Relaxed structures from a DFT study of these cases:
- Al on Zn's site with added H near the interface of amorphous Al2O3 on amorphous InGaZn4O7
- Al on Zn's site near the interface of amorphous Al2O3 on amorphous InGaZn4O7

They can include metastable forms and reference structures, such as a clean host or a free molecule. Learned potentials proposed many of the starting structures, and made any amorphous part.

A periodic cell (Al52Ga11HIn11O155Zn44, charge +1), relaxed in HSE06:
274
Lattice="11 0 0 0 11 0 0 0 25.5228" pbc="T T T"
Al 3.603 1.341 0.021
Zn 3.538 4.386 0.038
Zn 0.542 1.333 0.184
O 5.497 3.91 0.175
O 8.523 7.742 0.182
Al 10.672 4.575 0.337
Zn 2.2 6.967 0.402
Zn 10.487 7.886 0.373
Zn 5.074 8.625 0.388
Ga 6.633 0.503 0.488
In 7.534 5.81 0.644
O 6.983 9.73 0.597
O 3.19 8.83 0.785
Zn 8.6 2.336 1.393
O 2.971 5.586 1.453
O 6.014 7.179 1.452
O 3.949 1.889 1.672
O 10.414 1.571 1.821
O 6.854 1.403 2.084
O 7.718 4.018 2.067
O 10.832 4.478 2.127
O 0.873 7.575 2.054
In 7.737 8.452 2.128
In 5.652 3.198 2.28
Zn 4.453 6.479 2.382
Zn 1.343 5.678 2.622
O 8.737 6.634 2.6
Zn 2.341 8.882 2.63
Zn 10.732 10.906 2.766
Ga 3.078 0.977 3.033
O 9.531 9.381 2.953
O 1.702 10.709 3.01
Zn 0.342 2.799 3.16
O 4.827 4.845 3.397
Zn 10.462 7.667 3.447
In 8.953 4.827 3.619
O 3.806 7.884 3.618
O 6.981 9.565 3.695
O 4.453 10.97 3.728
Zn 6.4 0.569 3.774
O 2.188 2.462 3.792
O 5.437 2.41 4.427
Zn 5.181 9.067 4.381
O 1.82 5.468 4.529
Ga 8.717 10.021 4.614
O 10.184 3.368 4.677
O 1 8.444 4.696
O 10.362 0.158 4.761
In 3.292 3.939 4.753
Zn 5.747 5.797 4.842
O 9.918 6.36 5.098
Zn 2.596 7.268 5.065
Zn 1.17 10.416 5.115
O 7.549 4.993 5.223
O 7.762 0.476 5.329
Zn 4.454 0.757 5.579
O 6.43 7.389 5.612
Zn 9.557 1.618 5.821
Ga 8.204 6.901 5.919
O 8.985 8.713 5.898
In 0.177 4.79 5.999
O 2.607 0.38 6.065
In 6.422 3.302 6.077
O 4.676 4.634 6.136
O 5.07 9.884 6.166
In 10.906 8.081 6.438
O 1.861 3.641 6.695
O 3.378 7.771 6.759
Zn 6.701 10.832 6.84
Zn 1.618 1.679 6.993
O 8.217 2.594 6.987
O 5.593 1.559 7.119
H 8.717 3.442 7.185
Zn 5.409 8.213 7.173
Zn 3.046 9.71 7.237
O 0.977 9.585 7.307
O 0.735 6.423 7.389
O 10.781 1.417 7.517
O 9.895 4.373 7.686
O 8.655 6.944 7.804
Zn 4.79 5.176 7.994
O 6.503 4.224 8.239
Zn 2.477 6.925 8.215
O 6.77 9.695 8.391
Ga 2.147 3.823 8.54
Zn 0.175 10.782 8.543
Zn 4.347 1.148 8.556
O 5.549 6.88 8.563
Zn 6.989 2.434 8.749
Zn 10.29 5.935 8.712
O 2.708 2.081 8.796
Zn 10.246 2.797 8.761
Zn 7.293 5.861 8.807
O 3.934 10.29 8.911
O 3.201 5.176 9.109
In 8.321 8.617 9.12
O 9.58 10.181 9.591
O 0.755 3.632 9.73
O 5.775 1.44 9.95
O 2.438 7.759 9.899
O 8.658 2.231 9.986
Zn 5.738 10.273 10.07
O 1.207 0.002 10.194
O 10.498 6.964 10.301
O 7.565 7.119 10.374
Zn 5.494 7.349 10.422
Ga 8.654 0.449 10.691
In 2.88 9.675 10.659
In 2.07 1.795 10.894
Ga 1.141 7.261 11.06
Zn 3.483 5.133 11.23
O 4.803 8.932 11.289
O 7.3 10.415 11.253
Ga 5.33 2.44 11.414
O 3.671 3.207 11.441
Ga 8.324 3.436 11.423
O 6.567 3.857 11.394
Zn 10.834 10.031 11.37
Zn 0.415 4.399 11.499
O 9.502 4.793 11.688
Zn 8.979 6.994 11.715
O 3.425 0.396 11.808
O 4.954 6.184 11.946
O 9.887 0.562 12.014
O 1.194 8.833 12.008
O 1.72 5.775 12.07
O 0.773 2.661 12.305
O 9.416 8.718 12.59
Zn 6.423 5.297 12.81
O 8.392 2.447 12.996
Zn 4.722 7.892 13.005
Zn 7.744 9.648 12.989
O 5.574 1.604 13.142
Ga 10.213 1.973 13.199
Al 4.061 0.511 13.421
O 8.01 6.258 13.541
Zn 9.651 5.288 13.747
Zn 0.028 8.587 13.656
O 2.992 7.528 13.879
Al 1.992 6.06 14.03
O 6.385 8.365 14.074
Ga 7.015 2.331 14.213
Zn 1.597 2.611 14.191
Zn 4.288 3.234 14.153
O 2.715 4.41 14.233
O 0.173 6.655 14.165
O 4.218 9.956 14.332
O 3.206 1.613 14.39
O 10.402 3.697 14.38
O 6.178 4.045 14.35
O 0.165 1.2 14.486
O 7.205 10.695 14.593
Al 7.577 7.314 14.949
O 1.223 9.601 14.857
Al 2.842 8.895 14.969
Al 5.797 9.777 15.248
Al 0.34 10.951 15.615
O 7.756 1.871 15.836
O 9.081 7.777 15.813
O 1.739 5.993 15.93
Al 8.1 0.163 16.027
O 4.297 5.685 16.008
Al 0.106 6.722 16.009
O 9.676 10.381 15.984
Al 10.711 3.756 16.095
Al 2.893 4.464 16.142
Al 5.862 4.776 16.078
O 1.447 3.241 16.239
O 4.598 3.245 16.19
O 6.763 6.385 16.172
O 5.325 0.151 16.559
O 10.072 5.399 16.56
O 3.165 8.381 16.608
O 6.407 8.906 16.681
O 7.365 4.167 17.001
Al 9.702 8.925 16.992
O 0.869 0.527 17.102
Al 4.825 1.772 17.133
O 0.309 8.168 17.072
O 9.812 2.883 17.259
Al 3.517 6.484 17.433
Al 1.595 1.992 17.533
Al 7.929 2.541 17.565
Al 8.562 5.328 17.564
Al 6.413 7.441 17.77
O 7.714 10.994 17.763
O 3.263 1.517 17.939
O 3.012 4.732 17.918
Al 1.895 8.62 17.851
Al 6.064 10.231 17.987
O 6.148 2.329 18.232
O 5.036 6.509 18.422
O 7.786 6.592 18.53
O 2.419 7.177 18.643
O 9.456 9.41 18.679
O 2.201 10.013 18.841
O 1.074 2.941 18.918
O 5.927 8.79 19.05
O 8.773 1.889 19.105
Al 10.184 3.059 19.113
O 9.161 4.567 19.119
Al 3.306 0.322 19.25
O 5.067 0.116 19.327
Al 8.921 0.126 19.258
Al 2.484 4.181 19.482
Al 5.719 3.097 19.74
O 3.922 3.112 20.098
O 6.445 4.689 20.065
O 1.122 5.281 20.085
Al 5.181 5.925 20.086
O 0.712 8.394 20.142
Al 9.986 8.501 20.079
Al 8.162 5.622 20.16
O 10.652 0.232 20.265
Al 2.017 6.945 20.348
Al 1.165 10.129 20.424
O 9.287 7.005 20.471
O 3.558 5.576 20.637
Al 5.018 8.637 20.569
O 7.731 10.789 20.568
O 2.424 0.411 20.786
Al 6.082 0.339 20.869
O 10.526 3.006 20.944
O 3.294 8.326 20.985
O 5.869 2.059 21.156
O 5.844 7.157 21.184
Al 0.56 4.337 21.43
Al 10.728 1.405 21.672
O 9.511 9.182 21.662
O 5.282 9.974 21.663
Al 4.211 2.629 21.849
O 2.185 3.74 22.043
O 8.366 5.539 22.032
O 1.823 6.629 22.145
Al 9.008 7.286 22.201
Al 8.383 10.471 22.238
O 0.934 10.062 22.356
O 9.215 1.113 22.524
Al 3.273 5.327 22.51
Al 2.329 0.307 22.581
O 3.934 1.137 22.771
O 4.696 4.074 22.816
Al 2.963 8.056 22.757
O 1.047 1.604 22.936
O 6.818 0.314 22.998
O 10.776 4.791 22.966
O 7.614 7.932 23.011
Al 5.96 7.212 23.081
O 4.202 6.817 23.157
Al 8.943 4.57 23.346
O 10.422 7.48 23.28
O 7.536 3.374 23.402
Al 10.598 9.301 23.364
Al 5.048 10.557 23.386
Al 7.88 1.654 23.541
O 3.241 9.834 23.488
Al 0.814 6.343 23.657
Al 1.627 3.258 23.77
O 8.943 9.933 23.905
Al 6.019 4.211 24
O 2.263 5.079 24.083
O 5.742 8.858 24.105
O 6.522 5.872 24.205
O 1.932 7.849 24.232
Al 7.672 8.882 24.56
O 3.001 2.73 24.751
Al 2.109 9.556 25.009
O 5.035 0.409 25.078
O 0.382 3.159 25.102
O 9.055 4.723 25.132
O 0.285 9.526 25.073
O 8.005 1.473 25.265
O 0.322 6.135 25.412
O 2.162 0.31 25.5

A periodic cell (Al52Ga11HIn11O155Zn44, charge -1), relaxed in HSE06:
274
Lattice="11 0 0 0 11 0 0 0 25.5228" pbc="T T T"
Al 3.605 1.34 0.017
Zn 3.54 4.391 0.059
Zn 0.536 1.329 0.175
O 5.497 3.906 0.173
O 8.543 7.742 0.157
Al 10.671 4.581 0.325
Zn 2.183 6.99 0.417
Zn 10.488 7.897 0.445
Zn 5.064 8.611 0.361
Ga 6.625 0.476 0.49
O 6.986 9.709 0.558
In 7.532 5.785 0.672
O 3.18 8.845 0.777
Zn 8.594 2.26 1.422
O 2.951 5.601 1.442
O 5.962 7.181 1.404
O 3.939 1.851 1.673
O 10.416 1.518 1.794
O 7.734 3.936 2.048
O 6.842 1.338 2.085
O 10.85 4.466 2.1
O 0.862 7.586 2.103
In 7.729 8.416 2.098
In 5.681 3.178 2.298
Zn 4.434 6.493 2.396
O 8.562 6.521 2.504
Zn 1.332 5.672 2.626
Zn 2.37 8.905 2.646
Zn 10.734 10.869 2.795
O 9.535 9.321 2.926
Ga 3.049 0.968 3.05
O 1.685 10.694 2.982
Zn 0.324 2.766 3.127
O 4.802 4.845 3.343
In 8.923 4.787 3.615
Zn 10.522 7.709 3.58
O 3.775 7.886 3.644
O 6.954 9.55 3.616
Zn 6.31 0.62 3.838
O 2.171 2.457 3.786
O 4.394 10.996 3.818
O 5.576 2.501 4.362
Zn 5.283 8.924 4.435
O 1.835 5.454 4.52
O 10.14 3.296 4.594
Ga 8.643 9.99 4.572
In 3.322 3.896 4.749
O 10.279 0.137 4.756
Zn 5.76 5.693 4.822
O 0.934 8.405 4.872
O 9.923 6.318 4.971
Zn 2.572 7.286 5.114
O 7.688 0.419 5.297
O 7.575 4.982 5.269
Zn 0.977 10.339 5.306
O 6.371 7.348 5.537
Zn 4.284 0.485 5.7
Zn 9.428 1.594 5.847
O 8.936 8.637 5.782
In 0.234 4.755 5.878
Ga 8.152 6.844 5.875
O 4.659 4.641 6.099
O 2.436 0.261 6.204
In 6.444 3.207 6.175
O 5.146 9.768 6.179
In 10.751 7.959 6.612
O 1.918 3.603 6.664
O 3.296 7.773 6.843
Zn 6.676 10.872 6.9
O 5.349 1.473 7.018
Zn 1.539 1.699 7.045
O 8.113 2.316 7.142
H 10.04 4.256 7.139
Zn 5.359 8.152 7.202
O 0.666 6.288 7.444
O 0.749 9.543 7.439
Zn 2.797 9.623 7.437
O 10.714 1.49 7.556
O 8.757 6.923 7.711
Zn 4.756 5.148 7.973
O 6.317 4.064 8.188
Zn 2.394 6.834 8.253
Zn 9.661 2.979 8.354
Ga 2.04 3.875 8.532
O 5.659 6.801 8.53
O 6.803 9.72 8.451
Zn 4.244 1.192 8.577
Zn 0.04 10.889 8.635
Zn 7.006 2.368 8.823
Zn 7.37 5.656 8.826
O 2.585 2.148 8.921
Zn 10.336 5.706 8.919
O 3.856 10.312 8.928
O 3.203 5.15 9.125
In 8.339 8.535 9.095
O 8.824 4.506 9.394
O 0.519 4.094 9.489
O 9.534 10.125 9.695
O 5.683 1.425 9.947
O 2.429 7.745 9.899
O 8.594 2.062 10.064
Zn 5.736 10.269 10.094
O 1.19 10.981 10.246
O 10.508 7.111 10.275
O 7.575 7.138 10.413
Zn 5.567 7.309 10.397
In 2.874 9.638 10.695
Ga 8.596 0.394 10.802
In 2.147 1.716 10.98
Ga 8.463 3.686 11.098
Ga 1.135 7.266 11.076
Zn 3.505 5.128 11.218
O 4.797 8.874 11.251
Ga 5.422 2.484 11.411
O 6.64 3.887 11.385
Zn 0.437 4.426 11.419
Zn 10.805 9.962 11.373
O 7.202 10.432 11.384
O 3.727 3.205 11.549
Zn 9.036 6.959 11.7
O 3.476 0.338 11.836
O 9.622 4.942 11.88
O 4.981 6.164 11.942
O 1.22 8.825 12.05
O 1.752 5.791 12.091
O 9.82 0.419 12.161
O 0.743 2.665 12.183
O 9.425 8.646 12.662
Zn 6.499 5.307 12.78
O 8.486 2.634 12.913
Zn 4.748 7.866 12.976
Zn 7.774 9.598 13.021
Ga 10.203 1.959 13.115
O 5.634 1.64 13.154
Al 4.114 0.555 13.433
O 8.007 6.244 13.639
Zn 0.046 8.592 13.692
Zn 9.675 5.302 13.817
O 3.036 7.552 13.906
Al 2.033 6.089 14.041
Ga 7.128 2.429 14.122
Zn 4.308 3.271 14.06
O 6.348 8.342 14.111
Zn 1.56 2.715 14.164
O 3.182 1.68 14.305
O 6.19 4.072 14.347
O 2.736 4.447 14.263
O 0.256 6.693 14.268
O 10.577 3.777 14.421
O 4.234 10.009 14.352
O 0.18 1.272 14.453
O 7.23 10.641 14.623
O 1.252 9.652 14.851
Al 7.565 7.326 14.982
Al 2.868 8.943 14.96
Al 5.8 9.772 15.254
Al 0.374 0.016 15.576
O 7.798 1.893 15.785
O 9.015 7.848 15.87
Al 8.131 0.187 15.998
O 4.354 5.691 16.031
O 1.856 6.027 16.031
O 9.723 10.437 15.982
Al 10.777 3.801 16.134
Al 5.9 4.781 16.058
Al 0.224 6.718 16.082
O 4.593 3.248 16.168
Al 2.983 4.43 16.164
O 6.81 6.383 16.241
O 1.504 3.27 16.287
O 5.335 0.174 16.564
O 10.12 5.446 16.62
O 3.179 8.434 16.606
O 6.333 8.902 16.707
O 7.402 4.169 16.978
Al 9.729 8.973 16.978
O 0.915 0.55 17.078
Al 4.841 1.788 17.118
O 0.332 8.206 17.078
O 9.853 2.898 17.256
Al 3.485 6.491 17.407
Al 1.623 2.01 17.549
Al 7.965 2.554 17.527
Al 8.546 5.384 17.546
O 7.733 10.995 17.736
Al 6.402 7.459 17.796
Al 1.921 8.663 17.843
O 3.289 1.537 17.955
O 3.074 4.723 17.953
Al 6.072 10.246 17.981
O 6.17 2.346 18.212
O 5 6.575 18.445
O 7.761 6.6 18.577
O 2.401 7.199 18.631
O 9.485 9.433 18.679
O 1.089 2.943 18.944
O 2.212 10.041 18.856
O 8.789 1.896 19.081
Al 10.191 3.08 19.107
O 9.152 4.578 19.102
O 5.981 8.824 19.085
Al 8.932 0.137 19.24
O 5.084 0.135 19.332
Al 3.325 0.345 19.265
Al 2.504 4.189 19.507
Al 5.729 3.094 19.725
O 3.935 3.097 20.116
O 6.434 4.69 20.053
O 1.121 5.298 20.075
Al 5.173 5.929 20.076
Al 9.999 8.506 20.071
Al 8.164 5.629 20.153
O 0.724 8.415 20.16
O 10.667 0.255 20.269
Al 2.017 6.959 20.339
Al 1.171 10.149 20.435
O 9.324 6.998 20.465
O 3.557 5.567 20.637
Al 5.036 8.633 20.568
O 7.753 10.807 20.558
O 2.439 0.417 20.803
Al 6.102 0.337 20.872
O 10.513 3.031 20.944
O 3.31 8.319 20.979
O 5.901 2.063 21.149
O 5.847 7.147 21.186
Al 0.55 4.365 21.426
O 9.511 9.187 21.646
Al 10.733 1.431 21.67
O 5.288 9.976 21.655
Al 4.257 2.619 21.851
O 2.167 3.764 22.035
O 8.357 5.547 22.017
O 1.827 6.636 22.14
Al 9.02 7.293 22.188
Al 8.401 10.484 22.228
O 0.932 10.078 22.371
O 9.223 1.127 22.525
Al 3.268 5.323 22.509
Al 2.334 0.317 22.597
O 3.95 1.138 22.772
O 4.699 4.069 22.816
Al 2.975 8.05 22.752
O 1.055 1.623 22.924
O 6.826 0.315 22.976
O 10.762 4.819 22.958
O 7.622 7.931 22.998
Al 5.968 7.204 23.077
O 4.207 6.806 23.154
Al 8.93 4.588 23.343
O 10.431 7.489 23.261
O 7.533 3.375 23.396
Al 10.605 9.3 23.376
Al 5.053 10.544 23.379
Al 7.88 1.656 23.541
O 3.249 9.826 23.471
Al 0.814 6.354 23.659
Al 1.636 3.268 23.767
O 8.952 9.938 23.891
Al 6.019 4.212 24.008
O 2.26 5.082 24.081
O 5.738 8.851 24.077
O 6.535 5.868 24.197
O 1.939 7.85 24.225
Al 7.688 8.875 24.549
O 3.011 2.739 24.75
Al 2.107 9.557 24.995
O 5.031 0.396 25.065
O 0.382 3.163 25.085
O 9.057 4.733 25.117
O 0.286 9.514 25.082
O 7.992 1.456 25.258
O 2.157 0.321 25.425
O 0.32 6.152 25.414

A periodic cell (Al52Ga11HIn11O155Zn44, net moment 1 μB), relaxed in HSE06:
274
Lattice="11 0 0 0 11 0 0 0 25.5228" pbc="T T T"
Al 3.632 1.348 0.015
Zn 3.579 4.391 0.035
Zn 0.564 1.343 0.144
O 5.518 3.873 0.147
O 8.578 7.778 0.171
Al 10.696 4.597 0.312
Zn 2.263 6.968 0.344
Zn 10.533 7.914 0.425
Zn 5.106 8.642 0.37
Ga 6.651 0.505 0.5
O 7.015 9.737 0.577
In 7.589 5.845 0.662
O 3.215 8.844 0.755
Zn 8.634 2.301 1.405
O 3.02 5.617 1.421
O 6.028 7.226 1.427
O 3.989 1.85 1.672
O 10.449 1.548 1.786
O 7.779 3.984 2.041
O 6.889 1.36 2.109
O 10.881 4.488 2.092
O 0.89 7.612 2.084
In 7.766 8.473 2.123
In 5.737 3.193 2.24
Zn 4.491 6.516 2.382
O 8.649 6.592 2.537
Zn 1.375 5.708 2.558
Zn 2.409 8.887 2.594
Zn 10.733 10.887 2.733
Ga 3.098 0.961 3.034
O 9.562 9.353 2.961
O 1.713 10.678 3.017
Zn 0.363 2.798 3.103
O 4.91 4.866 3.309
Zn 10.537 7.707 3.539
In 8.958 4.834 3.61
O 3.831 7.915 3.62
O 7.01 9.629 3.673
O 2.189 2.433 3.766
O 4.422 10.995 3.848
Zn 6.346 0.631 3.863
O 5.516 2.5 4.348
O 1.977 5.483 4.436
Zn 5.325 8.935 4.439
O 10.248 3.401 4.649
In 3.429 3.871 4.6
Ga 8.695 10.035 4.628
O 10.337 0.159 4.737
Zn 5.805 5.702 4.836
O 0.977 8.408 4.87
O 9.98 6.347 5.01
Zn 2.652 7.316 5.086
Zn 1.127 10.362 5.053
O 7.635 5.016 5.301
O 7.752 0.475 5.436
O 6.377 7.368 5.549
Zn 4.273 0.448 5.739
In 0.414 4.849 5.735
Zn 9.563 1.618 5.797
O 8.948 8.668 5.846
Ga 8.162 6.882 5.897
O 4.639 4.636 6.076
O 2.416 0.207 6.231
In 6.309 3.16 6.171
O 5.128 9.738 6.2
H 8.569 3.772 6.518
In 10.798 7.974 6.585
O 1.812 3.567 6.682
O 8.406 2.87 6.84
O 3.277 7.713 6.87
Zn 6.675 10.757 6.925
Zn 1.502 1.648 7.045
O 5.423 1.424 7.069
Zn 5.335 8.118 7.231
O 0.568 6.175 7.435
Zn 2.766 9.571 7.477
O 10.657 1.45 7.597
O 0.787 9.392 7.636
O 8.712 6.867 7.739
Zn 4.674 5.151 7.954
O 6.277 4.053 8.131
Zn 2.314 6.807 8.265
Ga 1.983 3.832 8.53
O 6.775 9.633 8.481
Zn 4.218 1.157 8.592
Zn 9.807 2.855 8.647
O 5.611 6.749 8.552
Zn 0.041 10.815 8.661
Zn 7.332 5.669 8.825
O 2.551 2.111 8.914
Zn 10.247 5.729 8.949
O 3.851 10.28 8.947
Zn 6.853 2.563 9.075
O 3.129 5.111 9.129
In 8.36 8.501 9.12
O 0.403 3.996 9.442
O 8.778 4.453 9.368
O 9.5 10.124 9.716
O 2.407 7.707 9.916
O 5.607 1.406 10.001
O 8.51 2.035 10.021
Zn 5.705 10.223 10.109
O 10.459 7.105 10.295
O 1.176 10.969 10.274
O 7.546 7.107 10.425
Zn 5.536 7.286 10.413
In 2.849 9.613 10.715
Ga 8.552 0.369 10.812
In 2.129 1.694 11.002
Ga 8.424 3.682 11.147
Ga 1.096 7.264 11.088
Zn 3.467 5.117 11.236
O 6.582 3.846 11.331
O 4.766 8.845 11.27
Zn 0.41 4.413 11.41
Zn 10.782 9.985 11.418
O 7.151 10.437 11.408
Ga 5.34 2.44 11.485
O 3.667 3.192 11.557
Zn 8.983 6.974 11.746
O 3.462 0.32 11.864
O 9.596 4.931 11.868
O 4.955 6.137 11.953
O 9.797 0.473 12.136
O 1.707 5.771 12.08
O 1.19 8.819 12.059
O 0.722 2.67 12.181
O 9.403 8.675 12.667
Zn 6.467 5.287 12.782
O 8.439 2.632 12.888
Zn 4.734 7.843 12.998
Zn 7.734 9.594 13.038
Ga 10.181 1.99 13.141
O 5.604 1.623 13.197
Al 4.084 0.525 13.47
O 7.993 6.241 13.618
Zn 0.02 8.588 13.71
Zn 9.666 5.297 13.819
O 3.008 7.533 13.897
Al 2.004 6.073 14.045
Ga 7.109 2.42 14.141
Zn 4.293 3.251 14.122
O 6.343 8.336 14.117
Zn 1.556 2.691 14.168
O 0.218 6.674 14.245
O 3.167 1.656 14.344
O 6.183 4.069 14.345
O 2.718 4.431 14.254
O 0.183 1.238 14.426
O 10.51 3.726 14.411
O 4.221 9.98 14.373
O 7.213 10.648 14.628
O 1.242 9.629 14.864
Al 7.565 7.319 14.982
Al 2.855 8.912 14.97
Al 5.794 9.768 15.271
Al 0.369 0.005 15.576
O 7.807 1.893 15.781
O 9.039 7.826 15.854
Al 8.13 0.184 15.998
O 4.338 5.694 16.02
O 1.814 6.013 15.998
O 9.715 10.421 15.973
Al 10.753 3.78 16.125
Al 5.889 4.781 16.068
Al 0.183 6.715 16.069
O 4.597 3.251 16.179
Al 2.948 4.451 16.162
O 6.803 6.38 16.236
O 1.484 3.266 16.275
O 5.332 0.168 16.571
O 10.098 5.424 16.594
O 3.179 8.404 16.612
O 6.37 8.907 16.712
O 7.394 4.162 16.983
Al 9.727 8.964 16.979
O 0.9 0.554 17.075
Al 4.84 1.787 17.127
O 0.326 8.19 17.083
O 9.844 2.883 17.261
Al 3.51 6.5 17.417
Al 1.617 2.009 17.546
Al 7.961 2.543 17.538
Al 8.546 5.369 17.55
O 7.739 0.02 17.739
Al 6.419 7.462 17.8
O 3.064 4.735 17.942
Al 1.915 8.649 17.85
O 3.285 1.538 17.951
Al 6.086 10.252 17.99
O 6.17 2.343 18.216
O 5.021 6.565 18.443
O 7.78 6.604 18.569
O 2.416 7.194 18.636
O 9.482 9.438 18.675
O 2.217 10.041 18.842
O 1.092 2.949 18.938
O 8.787 1.907 19.101
Al 10.195 3.081 19.113
O 9.166 4.583 19.104
O 5.987 8.824 19.083
Al 8.943 0.146 19.245
O 5.091 0.137 19.332
Al 3.332 0.341 19.255
Al 2.511 4.192 19.497
Al 5.742 3.106 19.726
O 3.946 3.115 20.108
O 6.452 4.699 20.056
O 1.139 5.3 20.076
Al 5.193 5.938 20.084
O 0.734 8.419 20.146
Al 10.007 8.515 20.067
Al 8.181 5.637 20.155
O 10.676 0.26 20.263
Al 2.032 6.961 20.34
Al 1.182 10.153 20.425
O 9.332 7.008 20.465
O 3.574 5.583 20.64
Al 5.05 8.645 20.573
O 7.759 10.811 20.558
O 2.45 0.425 20.791
Al 6.111 0.351 20.871
O 10.53 3.035 20.949
O 3.322 8.335 20.974
O 5.907 2.075 21.149
O 5.863 7.161 21.192
Al 0.572 4.366 21.424
O 9.525 9.197 21.646
Al 10.75 1.433 21.669
O 5.304 9.988 21.66
Al 4.262 2.638 21.848
O 2.19 3.768 22.039
O 8.372 5.56 22.021
O 1.844 6.646 22.137
Al 9.032 7.305 22.189
Al 8.413 10.495 22.226
O 0.951 10.084 22.358
O 9.24 1.135 22.523
Al 3.291 5.341 22.507
Al 2.355 0.325 22.581
Al 2.989 8.072 22.742
O 3.963 1.155 22.771
O 4.72 4.087 22.814
O 1.073 1.623 22.929
O 6.843 0.332 22.979
O 10.788 4.832 22.953
O 7.641 7.939 23.012
Al 5.985 7.222 23.085
O 4.221 6.832 23.159
Al 8.959 4.596 23.334
O 10.444 7.503 23.264
O 7.564 3.389 23.39
Al 10.621 9.316 23.367
Al 5.077 10.563 23.381
Al 7.901 1.669 23.54
O 3.267 9.847 23.472
Al 0.825 6.367 23.645
Al 1.654 3.276 23.762
O 8.97 9.956 23.89
Al 6.05 4.224 23.997
O 2.287 5.098 24.081
O 5.767 8.874 24.087
O 6.54 5.885 24.216
O 1.945 7.875 24.208
Al 7.711 8.897 24.554
O 3.014 2.74 24.758
Al 2.129 9.573 24.989
O 5.061 0.41 25.069
O 0.392 3.175 25.07
O 9.083 4.761 25.109
O 0.307 9.546 25.073
O 8.012 1.482 25.261
O 0.358 6.164 25.41
O 2.188 0.323 25.471
